Relaxed structures: Fm-3m CdF2(110) on F-43m AlP(110)

1 cell of CdF2(110) on 1 of AlP(110), with [1-10] along [1-10]; the film is strained by +1.6% and +1.6% in the plane and −1.6% along its normal. The learned potential PET-MAD placed the film on the substrate, for up to three pairs of terminations. DFT then relaxed up to 6 Å on each side of the interface, with the rest of the substrate held and the rest of the film rigid, and the same atoms of each slab alone.

The interface (10 Al, 10 Cd, 20 F and 10 P atoms), relaxed in r2SCAN+rVV10:
50
Lattice="3.8633 0 0 0 5.4636 0 0 0 50.4" pbc="T T F"
P 3.858 1.223 6.926
Al 1.927 2.326 7.534
Al 3.863 0.003 8.949
P 1.93 4.099 9.043
P 0 1.342 10.942
Al 1.933 2.717 10.981
Al 0 0 12.888
P 1.932 4.098 12.888
P 0 1.366 14.82
Al 1.932 2.732 14.82
Al 0 0 16.752
P 1.932 4.098 16.752
P 0 1.366 18.683
Al 1.932 2.732 18.683
Al 0.001 0.008 20.63
P 1.933 4.103 20.606
Al 1.934 2.734 22.529
P 0.002 1.369 22.583
P 1.935 4.103 24.435
Al 0.003 5.42 24.492
F 0.004 0.896 25.971
Cd 1.937 2.771 26.519
F 0.005 3.606 27.165
F 1.937 1.41 28.219
Cd 0.005 5.422 28.464
F 1.937 4.293 28.651
F 0.004 1.348 30.227
Cd 1.936 2.737 30.287
F 0.004 4.021 30.39
Cd 0.005 0.004 32.156
F 1.937 1.362 32.158
F 1.937 4.11 32.156
F 0.005 1.378 34.027
Cd 1.937 2.736 34.027
F 0.005 4.094 34.028
Cd 0.005 0.004 35.898
F 1.937 1.362 35.899
F 1.937 4.11 35.897
F 0.005 1.378 37.768
Cd 1.937 2.736 37.768
F 0.005 4.094 37.77
Cd 0.002 0.003 39.6
F 1.932 1.362 39.636
F 1.934 4.106 39.639
F 0.001 1.41 41.447
F 0.001 4.061 41.449
Cd 1.933 2.736 41.584
Cd 0.003 0.003 43.192
F 1.93 1.278 43.389
F 1.936 4.195 43.385

The strained slab of Fm-3m CdF2(110) alone (10 Cd and 20 F atoms), relaxed in r2SCAN+rVV10:
30
Lattice="3.8633 0 0 0 5.4636 0 0 0 30.24" pbc="T T F"
F 0.012 1.473 6.71
F 0.01 4.02 6.71
Cd 1.942 2.746 6.892
Cd 0.011 0.015 8.512
F 1.943 1.343 8.631
F 1.941 4.149 8.631
F 0.01 1.387 10.445
F 0.01 4.105 10.444
Cd 1.942 2.746 10.484
Cd 0.01 0.014 12.314
F 1.941 1.371 12.316
F 1.942 4.12 12.314
F 0.01 1.388 14.185
Cd 1.941 2.746 14.185
F 0.01 4.103 14.186
Cd 0.01 0.014 16.055
F 1.941 1.371 16.057
F 1.942 4.12 16.055
F 0.01 1.388 17.926
Cd 1.941 2.746 17.926
F 0.01 4.103 17.927
Cd 0.006 0.013 19.758
F 1.936 1.371 19.793
F 1.938 4.116 19.796
F 0.005 1.419 21.605
F 0.006 4.07 21.607
Cd 1.937 2.745 21.742
Cd 0.007 0.013 23.349
F 1.934 1.288 23.547
F 1.941 4.204 23.542
